Relaxed structures: HfMn on amorphous ZrO2

The learned potential PET-MAD made the oxide and the electrode by melting and quenching. DFT then relaxed the atoms toward forces of 0.1 eV/Å.

A periodic stack of oxide and electrode (Hf35Mn35O84Zr42), relaxed in r2SCAN:
196
Lattice="10.5 0 0 0 10.5 0 0 0 25.1542" pbc="T T T"
Zr 4.99 5.313 0.029
Zr 1.998 2.591 0.151
O 0.475 9.442 0.236
Zr 9.668 0.483 0.306
Zr 1.991 8.246 0.406
Zr 7.411 2.961 0.613
Zr 9.781 5.614 0.631
O 3.321 4.046 0.9
O 3.19 1.162 1.018
O 5.71 9.601 1.005
O 0.99 6.581 1.136
O 0.712 4.016 1.203
O 3.68 6.594 1.155
O 6.371 7.082 1.325
O 8.352 9.414 1.381
O 0.674 1.471 1.569
O 5.905 1.716 1.553
O 5.954 4.344 1.636
O 8.517 1.54 1.793
O 8.611 4.311 1.785
O 3.076 9.127 1.826
O 9.037 6.763 2.13
Zr 2.282 5.256 2.234
Zr 4.754 8.008 2.301
Zr 6.968 0.061 2.432
Zr 2.205 0.397 2.746
Zr 7.223 5.877 2.789
Zr 10.269 2.818 2.959
Zr 5.309 3.034 3.235
Zr 9.466 8.335 3.348
O 0.753 9.357 3.256
O 3.735 1.706 3.567
O 5.666 9.382 3.638
O 0.899 4.389 3.743
O 3.729 4.367 3.715
O 5.38 6.621 3.659
O 2.651 6.784 3.664
O 8.398 10.012 3.978
O 6.37 1.373 4.088
O 1.157 1.716 4.114
O 6.745 4.271 4.107
O 7.807 7.277 4.247
O 3.046 9.948 4.346
O 9.025 2.537 4.529
O 0.083 7.223 4.642
Zr 1.88 8.396 4.946
Zr 2.666 3.024 5.103
Zr 4.636 0.451 5.191
Zr 3.882 5.946 5.233
Zr 6.19 8.012 5.325
Zr 8.034 1.001 5.353
O 4.165 8.041 5.55
O 4.763 2.725 5.62
Zr 0.642 5.445 5.644
Zr 7.394 4.335 6.094
O 5.9 5.974 6.118
O 6.417 10.01 6.138
O 2.883 1.08 6.34
O 9.145 5.202 6.297
O 2.111 6.738 6.322
O 0.834 9.454 6.328
O 0.926 3.257 6.376
Zr 0.779 1.101 6.602
O 7.242 2.321 6.762
O 9.246 0.46 6.902
Hf 5.235 2.821 7.66
Hf 10.194 9.298 8.128
Hf 5.802 6.36 8.177
Hf 6.141 9.553 8.195
Hf 3.268 0.311 8.34
Hf 9.127 6.055 8.27
Hf 0.932 3.661 8.437
Hf 1.872 6.635 8.466
Hf 8.545 1.642 8.619
Mn 3.505 4.43 8.905
Mn 7.056 4.297 9.055
Mn 1.127 1.044 9.243
Mn 8.232 8.254 9.644
Mn 3.81 8.321 9.707
Mn 1.629 8.865 9.82
Mn 3.11 2.556 9.893
Mn 8.898 3.779 9.986
Mn 4.041 6.146 10.068
Mn 7.728 10.276 10.201
Hf 5.58 1.427 10.381
Mn 10.294 5.375 10.445
Mn 6.253 7.827 10.397
Mn 5.434 4.388 10.454
Mn 10.212 7.547 10.57
Mn 0.392 2.274 10.818
Mn 5.168 9.383 11.121
Hf 10.249 10.113 11.093
Hf 2.108 4.655 11.192
Hf 7.766 5.87 11.212
Mn 8.424 1.59 11.335
Hf 2.809 0.37 11.5
Mn 7.086 3.196 11.483
Hf 2.403 7.815 12.054
Hf 7.733 8.767 12.419
Mn 1.676 2.439 12.62
Hf 4.342 3.187 12.65
Hf 9.754 3.667 12.583
Hf 5.131 6.534 12.621
Hf 10.039 6.588 13.252
Mn 4.749 9.471 13.254
Hf 6.946 1.106 13.476
Mn 0.59 8.916 13.544
Hf 10.225 0.945 13.835
Mn 4.361 0.978 13.849
Hf 7.009 4.148 14.012
Mn 2.289 10.129 14.054
Hf 2.368 5.254 14.159
Mn 7.504 6.836 14.215
Mn 3.969 7.868 14.675
Mn 6.28 8.547 14.895
Mn 1.728 7.657 15.034
Hf 2.382 2.17 15.15
Hf 9.091 8.843 15.218
Mn 4.482 4.21 15.32
Mn 5.416 6.188 15.298
Hf 10.25 3.929 15.446
Mn 5.377 2.266 15.519
Mn 8.354 2.36 15.653
Mn 8.292 5.69 15.776
Hf 4.305 10.146 16.092
Mn 10.082 1.338 16.355
Hf 1.289 9.75 16.452
Mn 1.902 4.433 16.616
Hf 7.278 0.424 16.656
Hf 0.069 6.635 16.817
Hf 3.402 6.495 16.905
Hf 6.672 3.925 17.122
Hf 7.024 7.375 17.104
Mn 1.051 2.493 17.388
O 3.091 9.845 17.812
Hf 3.799 3.338 17.915
O 7.585 0.689 18.646
Zr 9.067 2.252 18.697
O 5.317 4.751 18.669
O 0.198 6.573 18.845
O 3.533 6.94 18.968
O 3.98 1.62 19.134
Zr 2.05 0.964 19.17
O 7.15 3.142 19.227
O 6.943 7.148 19.203
O 0.623 2.415 19.278
Zr 1.003 4.607 19.281
O 9.449 4.218 19.362
O 1.369 9.434 19.531
O 5.29 9.718 19.515
Zr 3.461 8.801 19.692
Zr 5.935 1.306 19.754
Zr 7.791 5.205 19.796
O 3.061 4.067 19.869
Zr 10.491 8.081 20.23
Zr 4.511 5.626 20.302
O 8.743 9.119 20.386
Zr 6.721 8.642 20.606
O 8.975 6.442 21.08
O 4.851 7.64 21.115
O 1.364 7.065 21.23
O 6.898 0.227 21.267
O 2.086 1.535 21.349
O 5.112 2.62 21.361
O 0.826 4.199 21.418
O 6.344 5.297 21.415
O 9.469 1.63 21.564
O 3.163 9.467 21.619
O 3.325 5.322 21.961
Zr 3.156 3.176 22.06
O 0.213 9.531 22.133
Zr 8.807 10.349 22.073
O 8.311 3.969 22.199
O 7.393 8.107 22.547
Zr 6.365 3.41 22.747
Zr 1.468 5.784 22.688
Zr 1.85 0.101 22.767
Zr 10.113 3.091 22.783
Zr 8.111 6.087 22.861
Zr 4.182 8.235 23.044
O 3.353 1.67 23.649
O 1.734 3.744 23.608
O 4.635 4.081 23.61
O 10.084 5.337 23.663
O 5.518 9.645 23.656
O 2.519 7.148 23.855
O 0.616 1.346 23.982
O 5.474 7.018 24.082
O 8.373 10.176 24.063
O 6.29 1.945 24.186
O 3.043 9.613 24.238
O 7.026 4.665 24.399
O 9.02 2.565 24.575
O 8.499 7.012 24.666
Zr 7.094 8.525 24.778
Zr 4.757 0.664 24.871

A periodic stack of oxide and electrode (Hf35Mn35O84Zr42), relaxed in r2SCAN:
196
Lattice="10.5 0 0 0 10.5 0 0 0 25.1268" pbc="T T T"
Zr 7.904 1.921 0.241
Zr 3.839 10.454 0.253
Zr 3.627 3.314 0.355
Zr 6.644 8.686 0.387
O 0.578 5.389 0.51
O 7.309 3.955 0.771
O 7.047 0.131 0.911
O 1.748 2.898 0.932
O 5.959 6.709 0.855
O 9.688 2.972 0.999
Zr 9.993 6.817 1.109
O 1.87 0.032 1.333
O 4.786 8.955 1.414
O 9.852 0.445 1.529
O 4.339 1.562 1.51
O 3.827 4.831 1.783
O 2.503 7.655 2.011
O 7.938 8.466 2.032
Zr 4.293 6.88 2.058
O 7.78 1.95 2.451
Zr 0.757 2.026 2.456
O 8.755 5.915 2.542
Zr 8.453 3.84 2.593
Zr 8.154 10.432 2.651
O 10.466 7.94 2.836
Zr 1.632 9.205 2.921
Zr 4.629 1.1 3.547
O 2.622 2.466 3.582
O 10.221 3.353 3.6
O 0.673 0.468 3.839
O 3.406 9.903 3.784
O 6.395 0.053 3.921
O 5.343 2.978 3.881
Zr 3.511 4.276 3.87
O 4.794 6.187 3.865
Zr 8.838 7.369 3.963
O 2.048 5.492 4.288
O 7.871 4.085 4.546
O 8.927 9.555 4.497
O 7.119 7.782 4.888
O 1.328 8.691 5.059
O 9.762 6.299 5.489
O 4.194 1.082 5.741
Zr 6.3 3.285 5.685
Zr 9.657 3.889 5.741
Zr 5.47 6.96 5.717
Zr 0.053 10.408 5.696
Zr 1.379 6.664 5.76
Zr 7.239 9.841 5.796
O 3.939 3.832 5.916
Zr 3.303 9.539 5.878
O 3.424 7.418 6.01
O 9.936 1.836 6.081
O 6.907 1.336 6.281
O 5.384 9.085 6.272
O 1.129 4.045 6.401
O 6.021 5.14 6.511
Zr 2.459 2.36 6.553
O 1.808 0.286 6.671
O 8.102 3.478 7.04
O 9.025 10.118 7.108
Mn 9.582 6.433 7.65
Hf 5.113 1.161 7.744
Hf 8.511 1.596 7.884
Hf 4.416 4.369 7.932
Mn 6.403 6.144 8.166
Hf 3.25 7.256 8.18
Hf 1.078 4.484 8.434
Hf 5.849 8.676 8.415
Mn 8.677 4.586 8.469
Mn 0.849 7.271 8.546
Hf 2.454 10.271 8.764
Mn 3.074 2.475 8.967
Hf 9.366 9.145 9.057
Mn 8.036 6.835 9.173
Mn 6.851 0.143 9.707
Mn 0.723 1.812 9.659
Mn 9.464 3.296 9.879
Mn 5.452 6.385 10.049
Hf 6.302 2.587 10.116
Mn 1.444 8.489 10.349
Mn 4.814 10.493 10.279
Mn 4.269 8.256 10.452
Hf 10.104 6.197 10.589
Mn 4.62 4.415 10.688
Hf 2.638 6.075 10.737
Mn 0.82 0.033 10.919
Hf 8.873 0.926 11.103
Hf 7.574 5.084 11.39
Hf 7.135 8.408 11.389
Hf 3.121 1.633 11.483
Hf 0.644 3.496 11.716
Mn 3.527 4.173 12.45
Hf 10.421 8.408 12.434
Hf 5.897 0.605 12.587
Hf 3.296 9.049 12.576
Hf 5.085 6.447 12.73
Mn 5.756 3.473 12.806
Hf 8.486 2.746 13.59
Hf 1.795 5.991 13.622
Hf 0.967 0.834 13.682
Mn 9.45 5.488 13.661
Mn 2.257 3.012 13.757
Mn 7.714 7.235 13.812
Mn 7.052 4.824 14.003
Hf 8.539 9.962 14.01
Mn 5.838 8.793 14.175
Mn 0.26 3.87 14.394
Mn 5.931 2.337 14.75
Mn 9.776 7.519 14.817
Mn 3.645 1.796 15.002
Hf 4.314 4.469 14.976
Mn 3.709 10.15 15.025
Mn 4.031 7.36 15.052
Hf 1.617 8.629 15.182
Mn 5.952 0.127 15.299
Mn 6 6.598 15.406
Mn 0.52 5.91 15.905
Mn 10.485 1.825 15.955
Mn 6.761 3.84 16.036
Mn 9.553 3.644 16.146
Mn 2.567 6.316 16.319
Hf 8.323 5.938 16.375
Hf 7.394 8.74 16.44
Hf 8.047 1.363 16.526
Hf 1.928 3.563 16.627
Hf 4.568 8.789 17.041
Hf 2.135 0.378 17.137
Hf 4.904 2.16 17.356
Hf 10.133 8.882 17.439
Hf 4.825 5.462 17.664
O 6.503 8.699 18.331
O 8.561 5.707 18.399
O 8.116 1.741 18.641
O 1.303 3.526 18.644
Zr 0.11 5.313 18.592
O 3.289 9.38 18.587
O 0.639 0.035 18.674
O 3.08 1.704 18.693
Zr 10.28 2.072 18.698
Zr 7.394 3.825 18.787
O 0.23 7.405 18.77
Zr 2.452 7.325 18.934
O 5.218 3.625 18.956
O 5.45 0.743 19.063
Zr 7.272 10.425 19.209
O 4.337 6.487 19.382
Zr 7.869 7.297 19.516
O 8.928 9.117 19.728
Zr 3.195 3.589 19.757
O 9.437 3.898 19.909
Zr 3.802 0.219 20.122
O 6.91 5.445 20.138
O 1.835 5.598 20.087
O 1.718 8.494 20.561
Zr 0.161 9.853 20.571
O 9.822 1.211 20.798
O 6.376 7.924 20.801
O 7.313 2.836 21.245
O 2.016 0.347 21.341
O 4.202 1.955 21.299
O 1.839 3.292 21.313
O 7.216 0.031 21.403
O 8.921 6.713 21.438
O 4.195 4.493 21.491
Zr 5.38 6.199 21.451
O 4.293 9.463 21.632
Zr 8.71 4.576 21.71
O 3.473 6.881 22.145
Zr 2.036 5.351 22.166
Zr 8.448 1.402 22.307
Zr 2.45 8.627 22.408
Zr 5.587 3.026 22.483
Zr 6.221 9.067 22.471
Zr 2.372 1.889 22.612
O 6.791 4.857 22.598
O 10.441 9.434 22.6
O 0.033 4.924 22.688
O 1.153 7.125 23.005
Zr 9.611 7.591 23.165
O 5.863 7.09 23.281
O 8.949 3.208 23.393
O 6.692 1.85 23.678
O 7.83 8.76 23.731
O 0.808 1.721 23.842
O 2.345 3.986 23.797
O 3.84 1.721 24.071
O 2.336 9.867 24.055
O 9.006 0.68 24.153
O 5.288 9.695 24.175
O 5.068 4.151 24.261
Zr 0.3 3.73 24.495
Zr 6.682 5.425 24.599
O 8.621 6.353 24.629
Zr 0.316 10.389 24.807
O 10.344 8.43 25.074

A periodic stack of oxide and electrode (Hf35Mn35O84Zr42), relaxed in r2SCAN:
196
Lattice="10.5 0 0 0 10.5 0 0 0 25.3582" pbc="T T T"
Zr 6.686 6.361 -0.001
O 4.094 2.878 0.207
Zr 1.504 5.588 0.162
Zr 3.953 8.213 0.239
O 4.553 10.122 0.216
Zr 7.892 2.517 0.301
O 9.282 4.174 0.251
O 0.861 0.566 0.431
Zr 2.17 2.184 0.708
O 8.697 0.67 0.781
O 6.178 1.389 0.811
O 6.943 8.419 0.812
O 6.685 4.378 0.94
O 2.054 7.546 0.912
O 4.785 6.301 1.098
O 8.299 6.481 1.359
Zr 4.827 4.057 1.671
O 2.55 4.24 1.688
O 9.585 9.002 1.746
O 0.454 5.767 1.952
O 3.237 1.018 2.126
Zr 5.145 0.307 2.16
Zr 10.101 0.631 2.209
Zr 9.103 4.824 2.178
O 8.72 2.7 2.332
O 4.26 8.759 2.342
O 1.02 2.04 2.629
Zr 0.84 7.914 2.585
Zr 7.898 8.016 2.725
O 5.311 2.5 2.893
O 6.881 9.934 3.079
O 6.373 6.774 3.251
Zr 4.342 6.963 3.251
O 1.118 9.849 3.261
Zr 1.721 4.64 3.629
O 4.349 4.801 3.583
O 2.264 6.8 3.623
O 9.768 7.285 3.739
O 10.303 4.164 3.89
O 7.677 4.643 3.897
Zr 2.302 0.955 4.002
O 9.25 0.834 4.157
Zr 8.591 2.894 4.415
O 4.304 0.636 4.503
O 2.721 2.928 4.598
Zr 4.925 3.006 4.792
O 7.716 8.166 4.838
Zr 7.551 10.369 4.905
O 6.856 1.873 5.05
Zr 6.712 6.109 5.21
O 4.713 7.024 5.237
O 2.01 5.177 5.605
Zr 9.481 7.59 5.917
O 5.795 4.474 6.045
O 1.826 0.486 6.135
O 9.51 2.706 6.246
O 8.555 5.711 6.244
Zr 2.896 6.942 6.42
O 9.114 9.737 6.357
O 6.375 9.803 6.433
Zr 4.51 0.101 6.561
O 0.893 7.622 6.643
Zr 10.397 0.895 6.801
O 4.181 2.34 6.764
Hf 2.501 3.799 6.985
O 3.637 8.873 7.185
Hf 9.413 4.25 7.651
Hf 7.734 9.292 7.971
Hf 5.586 4.834 8.134
Mn 8.102 6.664 8.136
Hf 2.253 10.024 8.535
Mn 3.189 5.755 8.628
Hf 0.485 6.936 8.606
Hf 4.327 1.892 8.851
Hf 4.828 7.951 8.878
Hf 7.519 1.844 9.162
Mn 1.094 3.732 9.241
Mn 10.195 0.895 9.309
Mn 7.785 4.272 9.69
Mn 5.765 10.422 9.714
Mn 3.2 3.924 9.89
Mn 0.178 9.453 9.969
Mn 8.419 7.364 10.084
Mn 9.941 2.86 10.214
Mn 2.446 7.69 10.195
Mn 9.504 5.334 10.272
Mn 6.593 6.046 10.436
Mn 3.857 9.959 10.639
Mn 1.862 5.562 10.669
Mn 4.512 6.011 10.72
Hf 8.195 9.996 10.829
Hf 5.567 3.579 11.134
Hf 2.478 1.792 11.165
Mn 1.86 9.393 11.343
Hf 0.113 7.344 11.653
Hf 5.951 8.28 12.021
Hf 5.703 0.855 12.172
Hf 8.313 2.563 12.188
Mn 3.21 4.258 12.306
Hf 0.042 0.479 12.413
Hf 8.189 5.606 12.513
Hf 0.548 4.056 12.558
Hf 2.957 7.212 12.687
Mn 8.827 8.678 12.923
Hf 5.317 5.633 13.463
Mn 4.189 2.691 13.603
Hf 3.176 10.269 13.648
Mn 7.871 0.011 13.735
Mn 1.962 2.303 13.839
Mn 6.594 2.944 13.947
Mn 0.938 8.845 13.854
Mn 9.421 1.589 14.553
Mn 5.035 8.499 14.588
Mn 8.938 4.255 14.745
Hf 0.131 6.525 14.731
Hf 7.562 7.469 14.766
Mn 0.789 0.711 14.866
Mn 9.57 9.471 14.926
Hf 2.879 4.853 14.966
Hf 5.697 0.706 15.185
Mn 3.172 7.649 15.151
Mn 6.988 4.813 15.294
Mn 5.197 3.578 15.83
Hf 0.416 3.404 16.003
Mn 1.365 8.955 16.022
Hf 3.013 1.88 16.084
Hf 7.966 2.358 16.543
Mn 9.841 8.191 16.564
Hf 5.258 6.439 16.709
Hf 3.735 9.39 16.831
Hf 8.907 5.688 17.048
Hf 7.575 9.534 17.007
Hf 0.109 0.35 17.345
Mn 3.6 4.243 17.256
Hf 1.994 6.641 17.453
O 8.612 0.538 17.974
Zr 5.356 1.936 18.165
O 7.269 2.751 18.476
O 5.721 6.655 18.798
O 2.617 5.103 18.926
O 7.218 8.951 18.992
O 8.997 5.385 19.113
O 1.029 7.104 19.283
O 5.062 0.316 19.538
Zr 5.113 8.727 19.474
O 0.305 10.428 19.465
Zr 4.582 5.029 19.623
O 0.024 3.386 19.729
O 4.706 3.024 19.776
Zr 7.637 6.865 19.894
Zr 1.82 8.959 19.91
Zr 8.749 10.043 19.937
Zr 8.368 3.464 19.992
Zr 0.639 5.283 20.175
O 6.773 4.929 20.479
O 9.061 1.522 20.666
O 9.11 8.12 20.736
O 2.532 0.242 20.78
O 3.631 8.073 20.772
Zr 0.852 1.675 20.884
Zr 4.266 1.44 21.14
O 2.605 2.721 21.127
O 6.249 7.8 21.168
O 6.457 2.201 21.344
O 7.635 10.113 21.589
O 1.923 5.569 21.71
O 9.716 5.714 21.718
O 4.385 5.207 21.784
O 1.207 8.165 21.922
O 8.316 3.587 22.095
O 0.626 3.334 22.311
O 0.328 0.538 22.438
Zr 6.142 4.077 22.382
Zr 7.942 1.447 22.535
Zr 3.011 7.151 22.493
O 4.97 0.089 22.638
Zr 9.879 7.516 22.679
Zr 2.621 3.928 22.824
Zr 6.333 8.954 22.804
O 4.409 2.837 22.861
Zr 9.76 4.167 23.48
O 6.983 5.309 23.722
O 7.981 7.893 23.664
O 6.636 2.565 23.933
O 2.771 8.692 23.929
Zr 1.364 10.24 23.921
O 9.162 2.217 24.047
O 7.243 10.476 24.024
O 2.989 5.789 24.109
O 0.064 6.092 24.143
O 5.241 7.636 24.069
O 2.764 1.225 24.223
O 10.255 8.958 24.239
Zr 4.972 1.319 24.403
O 1.421 3.696 24.67
Zr 8.496 9.354 25.21

A periodic stack of oxide and electrode (Hf35Mn35O84Zr42), relaxed in r2SCAN:
196
Lattice="10.5 0 0 0 10.5 0 0 0 25.3624" pbc="T T T"
Zr 3.776 7.386 0.11
Zr 8.496 9.182 0.309
O 4.156 2.467 0.357
O 2.159 0.098 0.504
Zr 9.587 4.052 0.469
Zr 6.562 5.702 0.492
O 4.836 9.122 0.545
O 8.189 2.353 0.73
O 1.046 2.734 0.723
O 0.46 5.324 0.926
O 10.108 0.172 1.052
O 7.288 7.714 1.146
Zr 6.167 2.283 1.265
O 2.15 7.884 1.371
O 4.854 6.314 1.507
O 9.872 8.263 1.514
O 2.818 4.407 1.825
O 7.601 10.268 1.784
O 8.207 5.255 1.873
O 5.956 4.148 2.044
Zr 1.099 9.532 2.001
O 5.079 0.805 2.121
Zr 1.425 6.161 2.377
Zr 5.881 9.22 2.389
Zr 9.09 1.27 2.538
O 9.745 3.175 2.657
Zr 1.511 2.923 2.764
Zr 8.508 7.151 2.854
O 0.892 0.959 3.115
O 3.926 9.415 3.243
O 7.273 2.098 3.282
Zr 4.279 4.884 3.282
O 10.46 6.796 3.539
O 3.404 2.562 3.602
Zr 7.608 4.132 3.624
O 3.139 6.633 3.554
O 6.489 7.654 3.565
O 1.27 4.583 3.83
O 1.145 8.998 4.064
Zr 4.322 0.84 4.204
O 6.191 10.19 4.33
O 8.701 8.555 4.362
O 9.158 0.734 4.494
O 5.838 4.33 4.507
O 8.301 5.773 4.526
Zr 3.143 8.281 4.713
Zr 0.602 0.579 5.296
O 3.586 4.868 5.301
Zr 10.257 7.789 5.381
Zr 7.441 1.279 5.505
Zr 6.862 8.401 5.508
O 2.894 10.438 5.457
O 5.383 1.883 5.642
O 0.955 2.527 5.711
O 4.847 7.945 5.833
Zr 1.655 4.436 5.887
O 8.115 3.224 6.026
O 0.117 5.943 6.272
Zr 4.905 3.756 6.466
O 2.137 7.748 6.502
O 0.061 9.466 6.529
O 7.219 10.068 6.649
Zr 8.468 5.342 6.72
O 8.357 7.464 6.682
O 6.353 5.156 6.945
O 2.908 3.362 7.156
Hf 2.192 9.761 7.481
Hf 4.192 7.49 7.803
Hf 1.37 2.092 7.97
Hf 8.59 2.639 8.219
Hf 0.983 6.564 8.18
Hf 9.694 10.05 8.425
Hf 6.16 10.166 8.433
Mn 2.344 4.527 8.626
Mn 8.009 7.423 8.671
Hf 6.332 5.18 8.984
Mn 0.178 3.97 9.336
Mn 4.525 3.367 9.443
Mn 9.163 5.308 9.434
Mn 3.627 9.541 9.424
Mn 3.845 1.302 9.531
Mn 6.322 2.162 9.631
Mn 3.672 5.767 9.641
Mn 5.956 7.86 9.666
Mn 1.464 8.696 9.85
Mn 1.254 0.382 10.018
Mn 7.949 0.615 10.039
Mn 9.674 7.483 10.028
Mn 10.206 1.853 10.342
Mn 7.729 9.001 10.599
Mn 3.694 7.639 10.711
Mn 7.552 3.5 10.765
Hf 2.243 3.297 11.086
Hf 1.442 6.282 11.275
Hf 5.356 10.231 11.406
Mn 2.913 0.887 11.487
Hf 7.441 6.341 11.529
Hf 10.008 9.778 11.578
Hf 5.169 2.557 11.922
Hf 9.845 4.263 12.014
Hf 4.553 5.453 11.967
Hf 8.08 1.448 12.357
Mn 9.568 7.364 12.351
Mn 5.174 7.93 12.37
Hf 2.409 9.104 12.441
Hf 0.63 1.498 13.209
Hf 7.521 8.913 13.34
Mn 1.611 4.46 13.501
Mn 3.376 1.015 13.618
Hf 7.275 3.967 13.639
Mn 0.642 6.259 14.042
Mn 8.832 6.352 14.111
Mn 4.658 9.228 14.097
Hf 4.165 3.968 14.407
Hf 0.018 8.867 14.5
Hf 6.021 6.473 14.559
Hf 3.139 6.994 14.554
Hf 5.883 1.105 14.664
Mn 10.134 4.148 14.742
Mn 8.937 0.383 14.831
Mn 2.185 2.502 14.842
Mn 8.904 2.391 14.996
Mn 2.951 10.08 15.329
Mn 7.83 7.679 15.825
Mn 7.257 9.733 15.769
Mn 6.123 3.508 16.011
Mn 10.215 6.695 16.066
Hf 0.754 0.843 16.409
Hf 1.492 4.575 16.424
Hf 8.145 5.026 16.429
Hf 5.005 8.66 16.614
Hf 3.904 2.275 16.787
Hf 1.711 8.201 16.945
Hf 4.378 5.387 17.064
Hf 7.872 1.536 17.255
Hf 9.251 9.117 17.358
O 10.419 7.566 18.092
O 1.018 4.595 18.48
O 8.23 5.085 18.532
O 4.7 9.173 18.664
O 8.393 10.348 18.831
Zr 2.988 10.48 18.794
O 3.649 1.931 18.865
O 2.311 8.215 18.933
O 8.681 2.41 19.202
O 3.978 5.344 19.224
Zr 6.362 5.43 19.204
Zr 2.635 3.653 19.348
Zr 10.311 0.805 19.47
Zr 9.808 4.274 19.51
Zr 6.625 9.451 19.485
Zr 4.004 7.383 19.883
O 6.105 0.813 19.96
O 6.142 7.308 19.988
Zr 0.513 7.753 20.093
O 0.714 2.603 20.229
O 10.022 6.053 20.487
O 10.117 9.489 20.529
O 6.157 3.983 20.609
O 2.1 10.457 20.567
Zr 7.223 2.183 20.712
O 2.22 4.411 21.288
O 2.205 7.39 21.264
O 7.455 8.999 21.327
O 4.591 8.808 21.446
O 9.31 3.927 21.588
O 4.61 6.185 21.835
O 8.484 1.081 21.957
Zr 0.733 3.304 22.228
O 7.271 5.978 22.255
Zr 2.716 9.502 22.303
Zr 6.174 7.721 22.391
O 10.053 7.703 22.428
Zr 9.129 9.527 22.425
O 6.513 2.602 22.606
Zr 2.718 5.94 22.743
Zr 9.311 5.867 22.65
Zr 5.738 4.514 22.759
O 0.838 10.199 23.146
O 0.721 5.094 23.198
O 3.866 4.168 23.349
O 3.794 0.223 23.379
O 3.023 7.928 23.645
O 1.839 2.362 23.671
O 7.754 8.519 23.798
Zr 7.826 1.858 23.92
O 9.781 2.721 24.069
O 9.045 0.161 24.246
O 5.567 6.664 24.287
O 8.7 5.41 24.598
Zr 0.579 0.998 24.663
O 6.442 3.988 24.74
O 6.248 1.006 24.93
O 2.764 5.728 24.866
Zr 2.738 3.709 25.106
Zr 4.171 0.44 25.253
